Relaxed structures from a DFT study of the reaction H* + H* → H2(g) (recombinative desorption) at an adatom and the nearest rest atom (Ge-H and Ge-H) on otherwise clean Si(111)-2×2 with adatoms

They can include metastable forms and reference structures, such as a clean host or a free molecule. Learned potentials proposed many of the starting structures, and made any amorphous part.

A slab (Ge2H14Si97), relaxed in r2SCAN+rVV10 with the first 36 atoms held:
113
Lattice="13.3149 0 0 6.6575 11.5311 0 0 0 27.5" pbc="T T F"
H 0 0 6
H 6.657 0 6
H 3.329 1.922 6
H 9.986 1.922 6
H 6.658 3.844 6
H 13.315 3.844 6
H 3.329 5.766 6
H 9.986 5.766 6
H 6.657 7.687 6
H 13.315 7.687 6
H 9.986 9.609 6
H 16.644 9.609 6
Si 0 0 7.49
Si 6.657 0 7.49
Si 3.329 1.922 7.49
Si 9.986 1.922 7.49
Si 6.658 3.844 7.49
Si 13.315 3.844 7.49
Si 3.329 5.766 7.49
Si 9.986 5.766 7.49
Si 6.657 7.687 7.49
Si 13.315 7.687 7.49
Si 9.986 9.609 7.49
Si 16.644 9.609 7.49
Si 2.219 0 8.275
Si 8.877 0 8.275
Si 5.548 1.922 8.275
Si 12.205 1.922 8.275
Si 2.219 3.844 8.275
Si 8.877 3.844 8.275
Si 5.548 5.766 8.275
Si 12.205 5.766 8.275
Si 8.877 7.687 8.275
Si 15.534 7.687 8.275
Si 5.548 9.609 8.275
Si 12.205 9.609 8.275
Si 2.214 0.006 10.64
Si 5.543 1.922 10.585
Si 12.208 1.922 10.636
Si 8.876 3.85 10.637
Si 15.529 3.838 10.64
Si 5.555 5.767 10.639
Si 12.208 5.77 10.584
Si 8.874 7.683 10.639
Si 15.532 7.691 10.639
Si 5.55 9.605 10.585
Si 12.213 9.608 10.639
Si 15.533 11.525 10.637
Si 4.45 0.019 11.396
Si 7.733 1.922 11.384
Si 4.45 3.824 11.395
Si 11.114 3.875 11.389
Si 14.4 5.765 11.401
Si 4.451 7.709 11.4
Si 11.108 7.666 11.4
Si 7.742 9.61 11.401
Si 17.771 11.5 11.389
Si 14.419 1.922 11.457
Si 7.769 5.766 11.458
Si 14.427 9.609 11.458
Si 7.71 1.922 13.726
Si 11.13 3.906 13.731
Si 17.788 11.469 13.732
Si 4.48 0.056 13.753
Si 14.403 1.922 13.833
Si 4.48 3.787 13.752
Si 7.777 5.777 13.834
Si 14.343 5.758 13.758
Si 11.131 7.614 13.757
Si 17.788 7.761 13.757
Si 7.685 9.618 13.757
Si 14.434 9.599 13.834
Si 9.994 1.922 14.163
Si 16.64 5.771 14.181
Si 9.983 9.603 14.182
Si 3.309 1.922 14.618
Si 6.677 3.852 14.634
Si 13.334 11.523 14.634
Si 13.306 0.009 14.675
Si 13.306 3.835 14.674
Si 9.983 5.755 14.673
Si 6.66 7.684 14.662
Si 13.318 7.692 14.663
Si 16.64 9.62 14.673
Si 9.989 1.924 16.398
Si 16.629 5.783 16.459
Si 9.973 9.601 16.459
Si 3.313 1.924 17.011
Si 6.698 3.855 17.032
Si 13.357 11.522 17.033
Si 13.2 3.945 17.083
Si 10.127 5.747 17.081
Si 13.24 7.543 17.069
Si 6.584 7.835 17.068
Si 16.784 9.632 17.081
Si 19.856 11.431 17.084
Si 9.019 0.166 17.64
Si 12.004 1.923 17.633
Si 9.018 3.682 17.64
Si 15.544 3.975 17.59
Si 5.425 5.8 17.588
Si 15.586 7.613 17.58
Si 8.929 7.766 17.58
Si 12.082 9.577 17.589
Si 8.885 11.404 17.591
Ge 5.55 1.923 17.791
Si 12.199 5.762 18.187
Si 18.856 9.615 18.189
Si 16.634 5.782 18.869
Si 9.975 9.595 18.869
Ge 9.999 1.924 19.165
H 5.532 1.923 19.328
H 9.981 1.925 20.712

A slab (Ge2H12Si97), relaxed in r2SCAN+rVV10 with the first 36 atoms held:
111
Lattice="13.3149 0 0 6.6575 11.5311 0 0 0 27.5" pbc="T T F"
H 0 0 6
H 6.657 0 6
H 3.329 1.922 6
H 9.986 1.922 6
H 6.658 3.844 6
H 13.315 3.844 6
H 3.329 5.766 6
H 9.986 5.766 6
H 6.657 7.687 6
H 13.315 7.687 6
H 9.986 9.609 6
H 16.644 9.609 6
Si 0 0 7.49
Si 6.657 0 7.49
Si 3.329 1.922 7.49
Si 9.986 1.922 7.49
Si 6.658 3.844 7.49
Si 13.315 3.844 7.49
Si 3.329 5.766 7.49
Si 9.986 5.766 7.49
Si 6.657 7.687 7.49
Si 13.315 7.687 7.49
Si 9.986 9.609 7.49
Si 16.644 9.609 7.49
Si 2.219 0 8.275
Si 8.877 0 8.275
Si 5.548 1.922 8.275
Si 12.205 1.922 8.275
Si 2.219 3.844 8.275
Si 8.877 3.844 8.275
Si 5.548 5.766 8.275
Si 12.205 5.766 8.275
Si 8.877 7.687 8.275
Si 15.534 7.687 8.275
Si 5.548 9.609 8.275
Si 12.205 9.609 8.275
Si 2.219 0.003 10.635
Si 8.874 0 10.637
Si 5.551 1.921 10.589
Si 12.211 1.921 10.638
Si 2.217 3.839 10.636
Si 8.874 3.844 10.636
Si 5.553 5.764 10.636
Si 12.203 5.763 10.59
Si 8.874 7.682 10.636
Si 15.53 7.694 10.636
Si 12.208 9.612 10.636
Si 18.862 9.612 10.59
Si 4.451 0.026 11.399
Si 1.112 1.919 11.447
Si 7.742 1.923 11.406
Si 4.451 3.822 11.396
Si 11.107 3.863 11.401
Si 7.768 5.762 11.447
Si 14.4 5.766 11.393
Si 4.451 7.708 11.392
Si 11.11 7.665 11.395
Si 7.741 9.609 11.394
Si 14.422 9.613 11.446
Si 17.764 11.511 11.402
Si 4.477 0.061 13.747
Si 14.353 5.767 13.749
Si 11.123 7.635 13.745
Si 4.475 7.749 13.747
Si 7.71 9.612 13.744
Si 1.126 1.918 13.819
Si 7.699 1.918 13.759
Si 4.478 3.772 13.751
Si 11.12 3.893 13.755
Si 7.763 5.748 13.819
Si 14.414 9.628 13.817
Si 17.784 11.486 13.756
Si 3.333 5.76 14.174
Si 9.991 9.616 14.214
Si 9.978 1.921 14.251
Si 0.008 0.007 14.633
Si 13.32 3.827 14.621
Si 9.976 5.767 14.634
Si 6.671 7.676 14.621
Si 13.318 7.705 14.625
Si 16.628 9.613 14.622
Si 6.655 0 14.67
Si 3.328 1.919 14.665
Si 6.658 3.844 14.663
Si 9.98 1.92 16.531
Si 3.333 5.755 16.455
Si 9.991 9.613 16.482
Si 13.302 3.841 17.022
Si 9.983 5.764 17.036
Si 6.67 7.703 17.023
Si 13.283 7.69 17.028
Si 16.648 9.631 17.025
Si 6.673 11.53 17.036
Si 6.593 0.096 17.064
Si 3.469 1.897 17.065
Si 6.605 3.719 17.063
Si 8.906 0.13 17.644
Si 8.919 3.718 17.642
Si 2.306 3.921 17.579
Si 5.436 5.735 17.579
Si 15.601 7.562 17.601
Si 12.05 9.643 17.64
Si 8.98 11.41 17.637
Si 12.057 1.913 17.661
Si 12.202 5.76 17.686
Si 8.969 7.834 17.65
Si 5.549 9.613 17.671
Ge 5.557 1.913 18.269
Si 3.341 5.744 18.884
Si 9.993 9.623 19.067
Ge 9.964 1.922 19.205
